Relaxed structures from a DFT study of Pt on Si's site next to interstitial H in Si (Fd-3m)

They can include metastable forms, forms that only their symmetry keeps from distorting, and reference structures, such as a clean host or a free molecule. Many lattices were held, and may come from another functional. Learned potentials proposed many of the starting structures, and made any amorphous part.

A supercell with the defect (1 H, 1 Pt and 215 Si atoms, net moment 1 μB), relaxed in r2SCAN:
217
Lattice="16.3327 0 0 0 0 16.3327 0 -16.3327 0" pbc="T T T"
Si 0.679 -15.65 0.68
Si 6.152 -15.675 0.653
Si 11.574 -15.652 0.652
Si 3.411 -12.938 0.675
Si 8.85 -12.933 0.678
Si 14.293 -12.927 0.677
Si 0.675 -10.213 0.68
Si 6.125 -10.208 0.681
Si 11.566 -10.206 0.682
Si 3.38 -7.506 0.686
Si 8.84 -7.482 0.685
Si 14.281 -7.479 0.683
Si 0.677 -4.764 0.683
Si 6.083 -4.791 0.653
Si 11.553 -4.734 0.683
Pt 8.832 -2.157 0.699
Si 3.399 -2.043 0.681
Si 14.29 -2.038 0.682
H 7.954 -3.185 1.582
Si 4.781 -14.308 2.037
Si 10.225 -14.295 2.026
Si 15.653 -14.287 2.04
Si 2.048 -11.573 2.042
Si 7.491 -11.569 2.037
Si 12.931 -11.568 2.039
Si 4.766 -8.846 2.042
Si 10.206 -8.844 2.042
Si 15.649 -8.845 2.045
Si 2.037 -6.126 2.044
Si 7.489 -6.107 2.037
Si 4.76 -3.408 2.036
Si 15.651 -3.4 2.041
Si 2.04 -0.68 2.039
Si 7.499 -0.72 2.025
Si 12.929 -0.67 2.034
Si 12.918 -6.113 2.052
Si 10.235 -3.406 2.146
Si 3.41 -15.66 3.399
Si 8.875 -15.678 3.373
Si 14.293 -15.65 3.4
Si 0.685 -12.933 3.401
Si 6.135 -12.939 3.395
Si 11.571 -12.931 3.4
Si 3.409 -10.212 3.402
Si 8.847 -10.208 3.403
Si 14.292 -10.212 3.404
Si 0.68 -7.489 3.406
Si 6.13 -7.477 3.397
Si 11.566 -7.489 3.41
Si 3.401 -4.764 3.404
Si 8.876 -4.796 3.445
Si 14.295 -4.763 3.407
Si 0.681 -2.042 3.404
Si 6.129 -2.046 3.399
Si 11.612 -2.031 3.435
Si 7.493 -14.309 4.747
Si 2.048 -14.294 4.76
Si 12.932 -14.291 4.762
Si 4.77 -11.577 4.76
Si 10.211 -11.57 4.76
Si 15.656 -11.571 4.763
Si 2.045 -8.851 4.764
Si 12.933 -8.851 4.766
Si 7.486 -8.845 4.761
Si 10.213 -6.161 4.804
Si 4.765 -6.124 4.762
Si 15.653 -6.129 4.767
Si 2.04 -3.404 4.764
Si 7.494 -3.411 4.766
Si 12.952 -3.411 4.789
Si 4.762 -0.686 4.767
Si 10.218 -0.686 4.772
Si 15.653 -0.68 4.763
Si 0.684 -15.654 6.122
Si 6.131 -15.66 6.119
Si 11.573 -15.65 6.129
Si 3.407 -12.933 6.122
Si 8.854 -12.94 6.116
Si 14.293 -12.931 6.124
Si 0.682 -10.21 6.125
Si 6.126 -10.211 6.12
Si 11.569 -10.21 6.127
Si 3.405 -7.488 6.124
Si 8.843 -7.507 6.149
Si 14.289 -7.487 6.129
Si 0.68 -4.766 6.128
Si 6.125 -4.765 6.126
Si 11.57 -4.769 6.134
Si 3.401 -2.047 6.127
Si 8.848 -2.046 6.127
Si 14.303 -2.039 6.139
Si 4.768 -14.293 7.481
Si 10.211 -14.291 7.488
Si 15.656 -14.292 7.484
Si 2.045 -11.57 7.484
Si 7.487 -11.573 7.479
Si 12.933 -11.569 7.485
Si 10.208 -8.858 7.5
Si 4.765 -8.85 7.484
Si 15.653 -8.848 7.487
Si 2.043 -6.127 7.486
Si 7.484 -6.127 7.49
Si 12.931 -6.127 7.495
Si 4.764 -3.405 7.488
Si 10.209 -3.404 7.49
Si 15.657 -3.406 7.495
Si 2.043 -0.682 7.485
Si 7.489 -0.682 7.487
Si 12.932 -0.68 7.49
Si 3.405 -15.653 8.843
Si 8.847 -15.651 8.847
Si 14.293 -15.65 8.847
Si 0.682 -12.93 8.845
Si 6.126 -12.931 8.843
Si 11.57 -12.927 8.848
Si 3.403 -10.208 8.846
Si 14.29 -10.207 8.849
Si 0.679 -7.485 8.849
Si 6.122 -7.488 8.849
Si 3.4 -4.765 8.849
Si 8.844 -4.764 8.85
Si 0.679 -2.038 8.848
Si 6.124 -2.042 8.847
Si 11.568 -2.041 8.85
Si 8.848 -10.215 8.853
Si 11.565 -7.487 8.854
Si 14.288 -4.763 8.854
Si 2.044 -14.291 10.205
Si 7.487 -14.288 10.206
Si 12.932 -14.288 10.206
Si 4.765 -11.57 10.205
Si 10.208 -11.568 10.211
Si 15.653 -11.568 10.207
Si 2.041 -8.847 10.208
Si 7.482 -8.845 10.212
Si 12.928 -8.845 10.212
Si 4.761 -6.127 10.209
Si 10.205 -6.12 10.215
Si 15.649 -6.125 10.212
Si 2.033 -3.404 10.204
Si 7.485 -3.4 10.208
Si 12.927 -3.4 10.214
Si 4.764 -0.679 10.206
Si 10.209 -0.677 10.209
Si 15.651 -0.679 10.208
Si 0.679 -15.648 11.566
Si 6.125 -15.649 11.567
Si 11.571 -15.647 11.567
Si 3.403 -12.929 11.567
Si 8.848 -12.927 11.567
Si 14.29 -12.926 11.569
Si 0.678 -10.206 11.57
Si 6.123 -10.21 11.57
Si 11.565 -10.203 11.573
Si 3.399 -7.485 11.572
Si 8.843 -7.478 11.579
Si 14.285 -7.482 11.574
Si 0.673 -4.762 11.571
Si 6.119 -4.76 11.567
Si 11.559 -4.754 11.579
Si 3.387 -2.035 11.557
Si 8.843 -2.036 11.569
Si 14.288 -2.037 11.571
Si 4.765 -14.289 12.928
Si 10.21 -14.283 12.922
Si 15.653 -14.287 12.928
Si 2.041 -11.567 12.928
Si 7.488 -11.569 12.929
Si 12.929 -11.563 12.93
Si 4.762 -8.849 12.929
Si 10.204 -8.84 12.936
Si 15.648 -8.844 12.932
Si 2.033 -6.124 12.93
Si 7.473 -6.111 12.943
Si 12.922 -6.117 12.935
Si 4.738 -3.406 12.909
Si 10.206 -3.381 12.942
Si 15.646 -3.399 12.933
Si 2.036 -0.677 12.928
Si 7.493 -0.667 12.93
Si 12.928 -0.675 12.93
Si 6.092 -2.026 14.249
Si 8.876 -15.653 14.286
Si 3.397 -15.646 14.288
Si 14.292 -15.647 14.287
Si 0.678 -12.925 14.29
Si 6.128 -12.932 14.29
Si 11.571 -12.928 14.288
Si 3.4 -10.209 14.293
Si 8.845 -10.207 14.293
Si 14.286 -10.202 14.293
Si 0.673 -7.485 14.295
Si 6.116 -7.487 14.295
Si 11.558 -7.472 14.3
Si 3.393 -4.765 14.291
Si 14.28 -4.755 14.298
Si 8.841 -4.731 14.309
Si 0.677 -2.039 14.292
Si 11.555 -2.008 14.304
Si 7.503 -14.295 15.637
Si 12.937 -14.283 15.649
Si 4.724 -6.156 15.649
Si 7.38 -3.398 15.629
Si 4.753 -0.681 15.643
Si 2.038 -14.288 15.65
Si 4.767 -11.57 15.65
Si 10.21 -11.569 15.65
Si 15.649 -11.566 15.652
Si 2.029 -8.855 15.653
Si 7.484 -8.844 15.653
Si 12.923 -8.839 15.654
Si 10.194 -6.106 15.664
Si 15.644 -6.119 15.655
Si 2.037 -3.401 15.652
Si 12.917 -3.382 15.65
Si 10.158 -0.697 15.702
Si 15.65 -0.677 15.651

A supercell with the defect (1 H, 1 Pt and 63 Si atoms, net moment 1 μB), relaxed in r2SCAN:
65
Lattice="10.8884 0 0 0 0 10.8885 0 -10.8885 0" pbc="T T T"
Si 0.673 -10.22 0.653
Si 6.146 -10.226 0.651
Si 3.386 -7.501 0.67
Si 8.845 -7.486 0.683
Si 6.091 -4.787 0.657
Si 0.671 -4.741 0.676
Pt 8.823 -2.151 0.709
Si 3.402 -2.041 0.682
H 7.934 -3.158 1.604
Si 4.774 -8.852 2.041
Si 10.223 -8.848 2.024
Si 7.499 -6.105 2.029
Si 4.766 -3.404 2.033
Si 2.044 -0.668 2.029
Si 7.49 -0.712 2.036
Si 2.036 -6.121 2.052
Si 10.233 -3.404 2.14
Si 3.41 -10.213 3.401
Si 8.877 -10.227 3.381
Si 0.679 -7.494 3.408
Si 6.141 -7.481 3.386
Si 3.411 -4.766 3.404
Si 8.874 -4.792 3.437
Si 0.725 -2.029 3.431
Si 6.124 -2.044 3.404
Si 2.048 -8.85 4.763
Si 7.486 -8.853 4.752
Si 10.212 -6.154 4.794
Si 4.772 -6.134 4.757
Si 2.06 -3.414 4.782
Si 7.497 -3.406 4.76
Si 4.761 -0.685 4.767
Si 10.222 -0.682 4.773
Si 0.682 -10.2 6.133
Si 6.126 -10.211 6.118
Si 3.403 -7.484 6.125
Si 8.856 -7.503 6.142
Si 0.674 -4.766 6.135
Si 6.124 -4.763 6.117
Si 3.392 -2.027 6.134
Si 8.845 -2.041 6.124
Si 4.765 -8.848 7.481
Si 10.205 -8.85 7.498
Si 2.037 -6.124 7.49
Si 7.475 -6.119 7.492
Si 4.745 -3.412 7.468
Si 10.212 -3.385 7.493
Si 2.034 -0.676 7.492
Si 7.498 -0.669 7.482
Si 3.393 -10.198 8.844
Si 6.095 -2.026 8.804
Si 8.871 -10.222 8.856
Si 0.672 -7.48 8.852
Si 6.119 -7.491 8.85
Si 3.392 -4.764 8.852
Si 8.849 -4.738 8.858
Si 0.662 -2.013 8.863
Si 2.03 -8.846 10.209
Si 7.503 -8.848 10.194
Si 4.735 -6.149 10.205
Si 10.199 -6.112 10.215
Si 2.033 -3.384 10.202
Si 7.387 -3.397 10.187
Si 4.751 -0.679 10.195
Si 10.16 -0.709 10.256

A supercell with the defect (1 H, 1 Pt and 63 Si atoms, net moment 1 μB), relaxed in HSE06:
65
Lattice="10.8884 0 0 0 0 10.8885 0 -10.8885 0" pbc="T T T"
Si 6.148 -10.229 0.648
Si 0.673 -10.218 0.652
Si 3.386 -7.503 0.672
Si 8.844 -7.486 0.683
Si 6.088 -4.789 0.66
Si 0.667 -4.738 0.676
Pt 8.824 -2.157 0.707
Si 3.4 -2.041 0.682
H 7.933 -3.16 1.604
Si 4.778 -8.854 2.04
Si 10.225 -8.847 2.023
Si 7.498 -6.105 2.029
Si 4.764 -3.405 2.033
Si 2.044 -0.667 2.028
Si 7.489 -0.718 2.036
Si 2.035 -6.12 2.051
Si 10.233 -3.405 2.148
Si 3.411 -10.214 3.401
Si 8.881 -10.231 3.378
Si 0.678 -7.493 3.409
Si 6.14 -7.482 3.387
Si 3.409 -4.766 3.404
Si 8.871 -4.794 3.44
Si 0.725 -2.025 3.434
Si 6.123 -2.049 3.405
Si 7.487 -8.855 4.748
Si 2.05 -8.85 4.762
Si 10.212 -6.154 4.795
Si 4.772 -6.134 4.757
Si 2.059 -3.415 4.782
Si 7.497 -3.407 4.761
Si 4.762 -0.686 4.766
Si 10.222 -0.681 4.775
Si 0.683 -10.199 6.133
Si 6.126 -10.212 6.117
Si 3.403 -7.484 6.125
Si 8.855 -7.504 6.142
Si 0.674 -4.766 6.136
Si 6.123 -4.764 6.118
Si 3.393 -2.029 6.133
Si 8.845 -2.042 6.126
Si 4.766 -8.848 7.48
Si 10.207 -8.848 7.497
Si 2.038 -6.124 7.489
Si 7.476 -6.118 7.493
Si 4.745 -3.413 7.468
Si 10.214 -3.384 7.494
Si 2.037 -0.675 7.49
Si 7.499 -0.667 7.482
Si 3.393 -10.197 8.843
Si 6.092 -2.022 8.803
Si 8.873 -10.22 8.855
Si 0.672 -7.478 8.853
Si 6.119 -7.491 8.851
Si 3.392 -4.765 8.854
Si 8.849 -4.734 8.862
Si 0.665 -2.01 8.861
Si 2.031 -8.845 10.207
Si 7.504 -8.847 10.192
Si 4.734 -6.15 10.206
Si 10.199 -6.111 10.215
Si 2.033 -3.383 10.2
Si 7.378 -3.398 10.186
Si 4.75 -0.678 10.194
Si 10.162 -0.707 10.253

A supercell with the defect (1 H, 1 Pt and 63 Si atoms, net moment 1 μB), relaxed in PBEsol:
65
Lattice="10.8884 0 0 0 0 10.8885 0 -10.8885 0" pbc="T T T"
Si 0.666 -10.228 0.65
Si 6.146 -10.224 0.651
Si 3.381 -7.504 0.671
Si 8.846 -7.484 0.681
Si 6.099 -4.783 0.651
Si 0.672 -4.737 0.673
Pt 8.809 -2.153 0.725
Si 3.406 -2.041 0.679
H 7.898 -3.155 1.644
Si 4.774 -8.849 2.042
Si 10.224 -8.849 2.021
Si 7.503 -6.098 2.024
Si 4.772 -3.403 2.028
Si 2.047 -0.667 2.025
Si 7.484 -0.71 2.04
Si 2.034 -6.118 2.052
Si 10.232 -3.4 2.134
Si 3.412 -10.214 3.402
Si 8.878 -10.226 3.38
Si 0.679 -7.494 3.408
Si 6.146 -7.477 3.381
Si 3.417 -4.766 3.4
Si 8.879 -4.791 3.432
Si 0.732 -2.032 3.427
Si 6.122 -2.042 3.406
Si 2.048 -8.851 4.763
Si 7.487 -8.849 4.752
Si 10.212 -6.159 4.795
Si 4.775 -6.137 4.753
Si 2.065 -3.418 4.782
Si 7.501 -3.405 4.753
Si 4.758 -0.687 4.772
Si 10.225 -0.685 4.768
Si 0.681 -10.2 6.132
Si 6.125 -10.209 6.115
Si 3.404 -7.482 6.123
Si 8.857 -7.505 6.149
Si 0.675 -4.767 6.132
Si 6.127 -4.763 6.11
Si 3.386 -2.023 6.141
Si 8.846 -2.041 6.119
Si 10.204 -8.854 7.502
Si 4.764 -8.848 7.481
Si 2.038 -6.124 7.49
Si 7.474 -6.116 7.493
Si 4.745 -3.416 7.463
Si 10.213 -3.383 7.489
Si 2.029 -0.674 7.497
Si 7.501 -0.666 7.478
Si 3.393 -10.198 8.845
Si 6.098 -2.026 8.795
Si 8.875 -10.23 8.863
Si 0.674 -7.481 8.851
Si 6.12 -7.491 8.851
Si 3.397 -4.767 8.853
Si 8.85 -4.733 8.857
Si 0.658 -2.012 8.867
Si 2.026 -8.85 10.21
Si 7.505 -8.849 10.193
Si 4.736 -6.154 10.209
Si 10.201 -6.111 10.212
Si 2.036 -3.382 10.199
Si 7.394 -3.388 10.187
Si 4.756 -0.68 10.191
Si 10.145 -0.731 10.271

A supercell with the defect (1 H, 1 Pt and 63 Si atoms, net moment 1 μB), relaxed in RPBE:
65
Lattice="10.8884 0 0 0 0 10.8885 0 -10.8885 0" pbc="T T T"
Si 6.144 -10.222 0.65
Si 0.67 -10.222 0.651
Si 3.384 -7.503 0.671
Si 8.845 -7.486 0.682
Si 6.093 -4.786 0.656
Si 0.674 -4.741 0.675
Pt 8.815 -2.154 0.718
Si 3.403 -2.041 0.68
H 7.908 -3.161 1.633
Si 4.774 -8.85 2.041
Si 10.224 -8.848 2.022
Si 7.5 -6.102 2.026
Si 4.768 -3.403 2.031
Si 2.046 -0.667 2.026
Si 7.478 -0.703 2.045
Si 2.036 -6.121 2.052
Si 10.243 -3.41 2.145
Si 3.411 -10.213 3.401
Si 8.879 -10.225 3.381
Si 0.679 -7.494 3.408
Si 6.143 -7.479 3.384
Si 3.414 -4.766 3.401
Si 8.875 -4.793 3.435
Si 0.732 -2.028 3.431
Si 6.121 -2.044 3.407
Si 2.049 -8.85 4.763
Si 7.487 -8.851 4.751
Si 10.211 -6.157 4.795
Si 4.774 -6.135 4.755
Si 2.064 -3.417 4.783
Si 7.499 -3.406 4.757
Si 4.759 -0.686 4.77
Si 10.224 -0.683 4.772
Si 0.682 -10.199 6.132
Si 6.126 -10.21 6.116
Si 3.403 -7.483 6.123
Si 8.856 -7.505 6.145
Si 0.675 -4.767 6.133
Si 6.126 -4.763 6.114
Si 3.39 -2.026 6.137
Si 8.846 -2.041 6.122
Si 10.206 -8.851 7.499
Si 4.765 -8.847 7.48
Si 2.038 -6.124 7.49
Si 7.476 -6.119 7.492
Si 4.745 -3.414 7.465
Si 10.214 -3.384 7.491
Si 2.033 -0.676 7.494
Si 7.5 -0.666 7.479
Si 3.394 -10.198 8.843
Si 6.095 -2.023 8.797
Si 8.874 -10.225 8.858
Si 0.673 -7.479 8.852
Si 6.12 -7.49 8.85
Si 3.395 -4.765 8.853
Si 8.849 -4.736 8.856
Si 0.662 -2.011 8.863
Si 2.029 -8.847 10.208
Si 7.504 -8.848 10.192
Si 4.735 -6.152 10.207
Si 10.199 -6.112 10.214
Si 2.034 -3.384 10.2
Si 7.383 -3.4 10.177
Si 4.753 -0.679 10.193
Si 10.157 -0.716 10.259
